Relaxed structures: I4/mcm Pt3Ge(101) on Fd-3m HfMo2(111)

1 cell of Pt3Ge(101) on 1 of HfMo2(111), with [1-1-1] along [10-1]; the film is strained by −3.5% and −4.9% in the plane and +6.1% along its normal. The learned potential PET-MAD placed the film on the substrate, for up to three pairs of terminations. DFT then relaxed up to 6 Å on each side of the interface, with the rest of the substrate held and the rest of the film rigid, and the same atoms of each slab alone.

The interface (6 Ge, 6 Hf, 12 Mo and 18 Pt atoms), relaxed in r2SCAN+rVV10:
42
Lattice="5.3282 0 0 -2.6641 4.6144 0 0 0 40.32" pbc="T T F"
Hf 2.669 1.548 7.181
Mo 0.009 0.002 7.596
Hf 0.009 3.083 8.113
Mo 1.337 0.77 9.713
Mo 4.001 0.77 9.716
Mo 2.668 3.074 9.715
Hf 0.003 3.079 11.342
Mo 2.664 1.537 11.865
Hf 0 0 12.407
Mo 2.664 0.009 14.045
Mo -1.33 2.316 14.041
Mo 1.333 2.317 14.042
Hf 0.007 0.018 15.692
Mo 0.005 3.098 16.227
Hf 2.681 1.561 16.7
Mo 0.021 1.54 18.399
Mo 1.371 3.868 18.431
Mo -1.34 3.875 18.47
Pt 2.606 1.51 19.378
Pt 4.72 0.491 20.806
Pt 0.523 2.886 20.762
Ge 3.404 3.036 21.163
Ge 0.307 4.491 22.735
Pt -2.04 4.506 23.209
Pt 4.072 1.906 23.369
Pt 1.453 2.45 23.404
Ge 0.243 1.781 25.514
Pt 1.648 4.366 25.517
Pt -1.023 3.884 25.648
Pt 2.63 1.792 25.971
Pt 0.522 2.897 27.748
Pt 4.182 0.8 28.142
Pt 1.496 0.364 28.223
Ge 2.914 2.94 28.201
Pt -0.889 2.78 30.245
Pt 1.74 2.348 30.33
Ge 2.981 0.234 30.355
Pt 0.04 0.263 30.772
Pt 3.306 1.272 32.59
Pt -1.067 3.807 32.809
Pt 1.569 3.311 32.923
Ge 0.363 1.262 33.157

The strained slab of I4/mcm Pt3Ge(101) alone (6 Ge and 18 Pt atoms), relaxed in r2SCAN+rVV10:
24
Lattice="5.3282 0 0 -2.6641 4.6144 0 0 0 25.6" pbc="T T F"
Ge 2.706 3.475 6.503
Pt 1.534 1.424 6.733
Pt 4.169 0.907 6.886
Pt -0.255 3.439 6.975
Pt 0.539 0.101 9.009
Ge 2.951 0.134 9.049
Pt 1.48 2.627 9.314
Pt -1.213 2.206 9.461
Pt 1.642 4.558 11.412
Ge 0.262 1.983 11.479
Pt -1.027 4.149 11.572
Pt 2.66 2.032 11.91
Pt 0.552 3.136 13.686
Pt 4.212 1.039 14.08
Ge 2.944 3.18 14.139
Pt 1.527 0.603 14.161
Pt -0.859 3.02 16.184
Ge 3.011 0.473 16.293
Pt 1.77 2.588 16.268
Pt 0.07 0.502 16.71
Pt 3.336 1.511 18.528
Pt -1.037 4.046 18.747
Pt 1.599 3.55 18.861
Ge 0.394 1.501 19.095

The interface (6 Ge, 6 Hf, 12 Mo and 18 Pt atoms), relaxed in r2SCAN+rVV10:
42
Lattice="5.3282 0 0 -2.6641 4.6144 0 0 0 40.32" pbc="T T F"
Mo -0.001 0.01 6.892
Hf 0.005 3.092 7.352
Mo 1.351 0.783 8.819
Mo 3.988 0.783 8.822
Mo 2.669 3.063 8.819
Hf 0.003 3.08 10.462
Mo 2.667 1.539 10.983
Hf 0.001 0.003 11.544
Mo 2.664 0 13.158
Mo -1.332 2.307 13.158
Mo 1.332 2.307 13.158
Hf 0.013 0.011 14.796
Mo 0.011 3.086 15.293
Hf 2.687 1.549 15.925
Mo 0.019 1.547 17.511
Mo -1.34 3.882 17.483
Mo 1.366 3.861 17.463
Hf 2.812 1.576 19.355
Pt 2.594 4.542 19.719
Pt 0.009 3.355 19.756
Ge 1.353 0.186 21.696
Pt -0.836 1.639 21.707
Pt 1.89 2.616 21.717
Pt -1.575 3.397 23.686
Pt 2.735 0.917 23.795
Ge 0.926 3.212 23.875
Pt 2.093 4.432 25.777
Pt 1.095 1.908 25.948
Ge 3.645 1.933 25.914
Pt -0.551 4.064 26.309
Pt 2.767 2.791 28.086
Ge 1.261 0.27 28.539
Pt 3.749 0.298 28.48
Pt 0.119 2.369 28.561
Pt 2.162 1.511 30.583
Pt -1.478 3.572 30.668
Ge 0.974 3.589 30.693
Pt -0.521 1.057 31.11
Pt 0.238 4.389 32.928
Pt 1.184 1.87 33.147
Pt 2.932 3.905 33.261
Ge 4.103 1.836 33.495

The slab of Fd-3m HfMo2(111) alone (6 Hf and 12 Mo atoms), relaxed in r2SCAN+rVV10:
18
Lattice="5.3282 0 0 -2.6641 4.6144 0 0 0 25.6" pbc="T T F"
Mo -0.001 0.01 6.811
Hf 0.005 3.092 7.271
Mo 1.351 0.783 8.738
Mo 3.988 0.783 8.741
Mo 2.669 3.063 8.738
Hf 0.003 3.08 10.381
Mo 2.667 1.539 10.902
Hf 0.001 0.003 11.463
Mo 2.664 0 13.077
Mo -1.332 2.307 13.077
Mo 1.332 2.307 13.077
Hf -2.662 4.613 14.712
Mo 0.007 3.072 15.238
Hf 2.669 1.535 15.78
Mo -0.004 1.506 17.423
Mo -1.362 3.862 17.421
Mo 1.357 3.863 17.425
Hf 2.655 1.543 18.777

The interface (6 Ge, 6 Hf, 12 Mo and 18 Pt atoms), relaxed in r2SCAN+rVV10:
42
Lattice="5.3282 0 0 -2.6641 4.6144 0 0 0 40.32" pbc="T T F"
Mo 1.289 0.737 7.363
Mo 4.044 0.738 7.363
Mo 2.661 3.127 7.372
Hf 0 3.077 8.838
Mo 2.664 1.537 9.418
Hf 5.326 0 9.956
Mo -1.331 2.306 11.557
Mo 1.331 2.306 11.557
Mo -0.002 4.61 11.555
Hf 0 0 13.174
Mo 0.005 3.068 13.733
Hf 2.667 1.531 14.276
Mo 0.018 1.53 15.893
Mo -1.318 3.823 15.897
Mo 1.34 3.831 15.896
Hf 2.685 1.516 17.575
Mo 2.679 4.58 18.036
Hf 0.032 3.042 18.534
Pt 1.558 0.505 20.097
Pt 4.173 1.04 20.165
Pt 2.414 3.054 20.173
Ge 0.103 3.036 21.231
Pt 2.571 0.408 22.785
Pt 3.466 2.94 22.94
Ge 4.93 0.378 23.364
Pt 0.837 2.458 23.464
Pt 1.33 0.197 25.412
Ge 2.609 2.245 25.403
Pt 1.297 4.345 25.606
Pt -0.372 2.241 25.954
Pt 2.848 3.345 27.731
Pt 1.18 1.248 28.125
Pt 3.823 0.812 28.206
Ge -0.088 3.389 28.184
Pt 1.437 3.229 30.228
Ge -0.021 0.682 30.338
Pt -1.262 2.797 30.313
Pt 2.366 0.711 30.755
Pt 0.304 1.72 32.573
Pt 1.259 4.256 32.792
Pt -1.433 3.759 32.906
Ge 2.69 1.71 33.139

The slab of Fd-3m HfMo2(111) alone (6 Hf and 12 Mo atoms), relaxed in r2SCAN+rVV10:
18
Lattice="5.3282 0 0 -2.6641 4.6144 0 0 0 25.6" pbc="T T F"
Mo 1.289 0.737 7.277
Mo 4.044 0.738 7.276
Mo 2.661 3.127 7.285
Hf 0 3.077 8.751
Mo 2.664 1.537 9.332
Hf 5.326 0 9.87
Mo -1.331 2.306 11.47
Mo 1.331 2.306 11.47
Mo -0.002 4.61 11.468
Hf 0 0 13.087
Mo -0.001 3.075 13.646
Hf 2.665 1.536 14.175
Mo -0.001 1.54 15.798
Mo -1.329 3.842 15.799
Mo 1.328 3.843 15.797
Hf 2.661 1.537 17.353
Mo 2.662 4.612 17.904
Hf -0.007 3.077 18.357
